Relaxed structures: P63/mmc InSe(0001) on C2/m BiSe2(10-1)

4 cells of InSe(0001) on 1 of BiSe2(10-1), with [11-20] along [010]; the film is strained by +3.4% and −3.5% in the plane and +0.0% along its normal. The learned potential PET-MAD placed the film on the substrate, for up to three pairs of terminations. DFT then relaxed up to 6 Å on each side of the interface, with the rest of the substrate held and the rest of the film rigid, and the same atoms of each slab alone.

The strained slab of P63/mmc InSe(0001) alone (24 In and 24 Se atoms), relaxed in r2SCAN+rVV10:
48
Lattice="4.1622 0 0 0 13.4542 0 0 0 35.84" pbc="T T F"
Se 2.034 0.105 6.796
Se 4.115 3.468 6.796
Se 2.033 6.831 6.795
Se 4.115 10.195 6.796
In 4.115 1.165 8.065
In 2.034 4.529 8.065
In 4.114 7.892 8.065
In 2.034 11.256 8.065
In 4.105 1.162 10.859
In 2.024 4.525 10.858
In 4.105 7.889 10.859
In 2.024 11.252 10.859
Se 2.024 0.103 12.123
Se 4.105 3.466 12.123
Se 2.024 6.83 12.123
Se 4.105 10.194 12.123
Se 4.105 1.142 15.254
Se 2.024 4.506 15.254
Se 4.105 7.869 15.254
Se 2.024 11.233 15.254
In 2.024 0.081 16.521
In 4.105 3.444 16.521
In 2.024 6.808 16.521
In 4.105 10.171 16.521
In 2.023 0.09 19.316
In 4.104 3.454 19.316
In 2.023 6.817 19.316
In 4.104 10.181 19.316
Se 4.105 1.151 20.581
Se 2.023 4.514 20.581
Se 4.105 7.878 20.581
Se 2.023 11.241 20.581
Se 2.022 0.109 23.716
Se 4.104 3.472 23.716
Se 2.022 6.836 23.716
Se 4.104 10.2 23.716
In 4.103 1.17 24.981
In 2.022 4.534 24.981
In 4.103 7.897 24.981
In 2.022 11.261 24.981
In 4.115 1.173 27.777
In 2.034 4.536 27.777
In 4.115 7.9 27.777
In 2.034 11.264 27.777
Se 2.034 0.111 29.045
Se 4.115 3.474 29.045
Se 2.034 6.838 29.045
Se 4.115 10.201 29.045
